Relaxed structures from a DFT study of N on Si's site next to S on Si's site in Si (Fd-3m)

They can include metastable forms, forms that only their symmetry keeps from distorting, and reference structures, such as a clean host or a free molecule. Many lattices were held, and may come from another functional. Learned potentials proposed many of the starting structures, and made any amorphous part.

A supercell with the defect (1 N, 1 S and 214 Si atoms, charge +1), relaxed in r2SCAN:
216
Lattice="16.3327 0 0 0 0 16.3327 0 -16.3327 0" pbc="T T T"
Si 14.298 -7.472 0.65
Si 8.86 -2.035 0.65
Si 11.591 -15.658 0.654
Si 0.683 -15.649 0.688
Si 6.14 -15.641 0.697
Si 3.425 -12.907 0.72
Si 8.867 -12.928 0.692
Si 14.3 -12.939 0.673
Si 0.691 -10.192 0.697
Si 6.135 -10.197 0.691
Si 11.579 -10.208 0.681
Si 3.405 -7.465 0.692
Si 8.85 -7.482 0.679
Si 6.124 -4.754 0.681
Si 11.573 -4.759 0.654
Si 0.675 -4.741 0.655
Si 3.394 -2.033 0.674
Si 14.289 -2.043 0.673
Si 10.229 -14.301 2.039
Si 15.652 -14.293 2.046
Si 7.492 -11.57 2.047
Si 12.936 -11.581 2.039
Si 10.208 -8.851 2.037
Si 4.763 -8.84 2.047
Si 15.647 -8.841 2.047
Si 2.032 -6.104 2.039
Si 7.482 -6.124 2.037
Si 12.925 -6.133 2.016
Si 4.752 -3.397 2.039
Si 10.199 -3.408 2.016
Si 15.649 -3.402 2.035
Si 2.04 -0.68 2.047
Si 7.491 -0.685 2.047
Si 12.931 -0.683 2.035
Si 4.778 -14.289 2.067
Si 2.043 -11.555 2.067
Si 3.399 -15.654 3.412
Si 8.851 -15.656 3.408
Si 14.29 -15.66 3.403
Si 0.679 -12.934 3.412
Si 6.136 -12.927 3.424
Si 11.583 -12.942 3.412
Si 3.405 -10.196 3.424
Si 8.85 -10.21 3.406
Si 14.298 -10.24 3.417
Si 0.677 -7.481 3.408
Si 6.122 -7.482 3.407
Si 11.569 -7.495 3.394
Si 3.391 -4.75 3.412
Si 8.838 -4.763 3.394
Si 14.283 -4.779 3.38
Si 0.673 -2.043 3.404
Si 6.093 -2.035 3.417
Si 11.554 -2.049 3.38
Si 10.194 -6.138 4.75
Si 12.904 -3.428 4.726
Si 2.038 -14.295 4.769
Si 7.484 -14.301 4.785
Si 12.938 -14.309 4.78
Si 4.764 -11.568 4.778
Si 10.209 -11.582 4.764
Si 15.648 -11.618 4.809
Si 7.482 -8.851 4.763
Si 12.926 -8.872 4.755
Si 2.032 -8.848 4.785
Si 4.751 -6.124 4.764
Si 15.638 -6.125 4.764
Si 2.023 -3.395 4.78
Si 7.461 -3.407 4.755
Si 4.714 -0.685 4.809
Si 10.208 -0.695 4.764
Si 15.639 -0.694 4.767
Si 0.674 -15.659 6.125
Si 6.097 -15.657 6.148
Si 11.573 -15.67 6.13
Si 3.396 -12.937 6.133
Si 8.856 -12.941 6.139
Si 0.676 -10.235 6.148
Si 6.125 -10.208 6.135
Si 11.574 -10.235 6.13
Si 3.392 -7.476 6.139
Si 8.838 -7.495 6.126
Si 14.284 -7.509 6.111
Si 0.663 -4.759 6.13
Si 6.098 -4.759 6.13
Si 11.55 -4.782 6.107
Si 14.254 -2.078 6.087
Si 8.823 -2.049 6.111
Si 14.303 -13.016 6.204
Si 3.317 -2.029 6.204
Si 4.727 -14.296 7.516
Si 10.226 -14.309 7.493
Si 2.036 -11.606 7.516
Si 7.485 -11.58 7.491
Si 12.941 -11.602 7.496
Si 10.2 -8.871 7.481
Si 15.65 -8.854 7.486
Si 4.753 -8.848 7.491
Si 12.905 -6.162 7.461
Si 2.024 -6.107 7.493
Si 7.462 -6.133 7.481
Si 4.731 -3.392 7.497
Si 10.171 -3.428 7.461
Si 15.598 -3.416 7.473
Si 7.478 -0.683 7.487
Si 12.917 -0.734 7.473
Si 15.649 -14.445 7.601
Si 1.887 -0.684 7.601
Si 8.847 -15.66 8.846
Si 14.29 -10.217 8.846
Si 0.673 -7.486 8.846
Si 11.555 -7.509 8.841
Si 8.824 -4.778 8.841
Si 14.255 -4.802 8.813
Si 11.531 -2.077 8.813
Si 6.115 -2.042 8.847
Si 3.35 -15.675 8.892
Si 0.658 -12.982 8.891
Si 11.648 -13.016 8.861
Si 6.118 -12.938 8.856
Si 3.395 -10.215 8.856
Si 8.862 -10.239 8.855
Si 6.094 -7.471 8.855
Si 3.317 -4.684 8.861
Si 14.412 -16.024 8.969
Si 0.309 -1.92 8.969
N 15.28 -1.052 9.835
Si 13.047 -14.446 10.207
Si 7.491 -14.293 10.208
Si 10.254 -11.618 10.204
Si 15.658 -11.568 10.213
Si 4.785 -11.548 10.211
Si 12.931 -8.854 10.205
Si 2.04 -8.841 10.208
Si 7.492 -8.841 10.203
Si 4.714 -6.078 10.204
Si 10.209 -6.124 10.194
Si 15.639 -6.123 10.194
Si 7.478 -3.401 10.205
Si 12.917 -3.415 10.155
Si 1.886 -3.285 10.207
Si 4.764 -0.675 10.213
Si 10.21 -0.694 10.194
Si 2.105 -14.228 10.288
Si 14.413 -1.92 11.2
Si 14.338 -12.983 11.548
Si 3.349 -1.995 11.548
Si 11.568 -15.659 11.563
Si 6.131 -15.649 11.572
Si 3.456 -12.877 11.631
Si 8.856 -12.934 11.568
Si 0.684 -10.201 11.572
Si 6.141 -10.191 11.579
Si 11.592 -10.235 11.565
Si 3.399 -7.477 11.568
Si 8.852 -7.481 11.566
Si 14.29 -7.486 11.562
Si 0.674 -4.765 11.563
Si 11.574 -4.759 11.551
Si 6.097 -4.741 11.565
Si 8.847 -2.043 11.562
S 0.818 -15.515 11.706
Si 15.651 -3.287 12.775
Si 13.046 -0.682 12.775
Si 10.213 -14.295 12.926
Si 7.511 -11.555 12.93
Si 12.962 -11.607 12.924
Si 4.778 -8.822 12.93
Si 10.229 -8.85 12.919
Si 15.653 -8.842 12.928
Si 2.038 -6.12 12.926
Si 7.483 -6.104 12.919
Si 12.937 -6.108 12.911
Si 4.726 -3.371 12.924
Si 10.225 -3.396 12.911
Si 7.491 -0.68 12.928
Si 4.814 -14.267 12.953
Si 15.734 -14.229 12.995
Si 2.066 -11.519 12.953
Si 2.104 -0.598 12.995
Si 14.335 -15.675 14.239
Si 14.304 -4.686 14.206
Si 0.657 -1.997 14.24
Si 11.647 -2.029 14.206
Si 8.856 -15.654 14.288
Si 3.455 -15.588 14.345
Si 0.745 -12.878 14.344
Si 6.163 -12.908 14.314
Si 11.577 -12.937 14.284
Si 3.425 -10.17 14.314
Si 8.867 -10.197 14.293
Si 14.3 -10.216 14.283
Si 0.679 -7.477 14.288
Si 6.136 -7.466 14.293
Si 11.582 -7.478 14.28
Si 3.395 -4.756 14.284
Si 8.855 -4.751 14.28
Si 6.117 -2.033 14.283
Si 12.961 -14.297 15.615
Si 12.935 -8.849 15.639
Si 10.208 -6.125 15.639
Si 15.648 -6.079 15.603
Si 2.036 -3.372 15.615
Si 7.483 -3.397 15.639
Si 12.941 -3.392 15.619
Si 10.254 -0.685 15.603
Si 2.066 -14.267 15.703
Si 7.511 -14.29 15.666
Si 4.778 -11.555 15.666
Si 10.223 -11.569 15.651
Si 15.656 -11.549 15.672
Si 2.043 -8.822 15.666
Si 7.492 -8.841 15.651
Si 4.764 -6.11 15.651
Si 4.784 -0.677 15.672
Si 15.657 -0.676 15.654
